Computed properties of Ti3Zr3Au2 (R32)

This crystal was derived from Ti3Nb3Au2 (R32; itself a constructed crystal) by replacing Nb by Zr.

Our DFT code relaxed the cell in r2SCAN, with our DFT code's soft PAW datasets, plane waves to 500 eV, Gaussian smearing of 0.1 eV. A copy was also relaxed with PBEsol (our DFT code).

Computing times, on virtual CPUs of a shared AMD EPYC server
Method | k-points | One run
r2SCAN (our DFT code) | 7×7×7 | 72 s on 1 CPU
PBEsol (our DFT code) | 7×7×7 | 46 s on 1 CPU
MS-PBEl (VASP) | 7×7×7 | not given
r2SCAN+rVV10 (our DFT code) | 7×7×7 | 42 s on 1 CPU
HISS (our DFT code) | 6×6×6 | 88 s on 6 CPUs
HSE06 (our DFT code) | 6×6×6 | 62 s on 6 CPUs
PBEsol+DMFT (w2dynamics) | 6×6×6 | not given
One run is the wall time to compute the 8-atom cell from scratch, at fixed geometry with those k-points, plus any analysis of its bands, orbitals and charges, which differs between methods. DMFT's k-points and times are for primitive cells, which can have fewer atoms, and one run covers its bands and all the iterations of its loop.

The resistivity is only the part that phonons cause in a perfect, ordered crystal, by the Boltzmann equation with harmonic phonons and no thermal expansion. In tests, half of 74 compounds measured 1.1 to 2 times r2SCAN's value, or 1.2 to 2.1 times PBEsol's, in part from their defects. A quarter measured more, carbides often several times as much, and a few about a third less than was computed. Spin-orbit coupling is left out, and can matter with Au: in tests with Ta, W, Re, Ir and Pt, leaving it out put the resistivity 4 to 36% low. The mean over directions is the inverse of the mean conductivity, and is near a polycrystal's value.

Property | Method and value
Formation energy (eV/atom) | r2SCAN gives −0.360, PBEsol gives −0.378
Volume per atom (Å³) | r2SCAN gives 18.71, PBEsol gives 18.16
Resistivity from phonons at 300 K (mean over directions), in μΩ cm | r2SCAN gives 49.2, PBEsol gives 42.0
Bulk modulus (GPa) | PBEsol gives 138

It has no band gap in r2SCAN, and the states at the Fermi level are mainly Ti d and Zr d. It has none in HISS or HSE06 either. Dynamical mean-field theory (PBEsol+DMFT in w2dynamics; U = 3.7 eV and J = 0.57 eV on Ti d) describes the paramagnet at 600 K. Such results depend on U and J. The paramagnet is a Fermi liquid. It has a mass enhancement of 1.1 and no large unscreened d moment.

At 0 K, r2SCAN finds no imaginary vibration in a supercell of 64 atoms.

The crystal is trigonal (R32). Its primitive cell in extended XYZ format, in Å:
8
Lattice="3.7478 2.1638 3.0762 -3.7478 2.1638 3.0762 0 -4.3276 3.0762" pbc="T T T"
Ti -1.927 2.164 3.076
Ti -0.91 -2.751 3.076
Ti 2.837 0.587 3.076
Zr -1.916 0 4.614
Zr 0.958 -1.659 4.614
Zr 0.958 1.659 4.614
Au 0 0 2.305
Au 0 0 6.923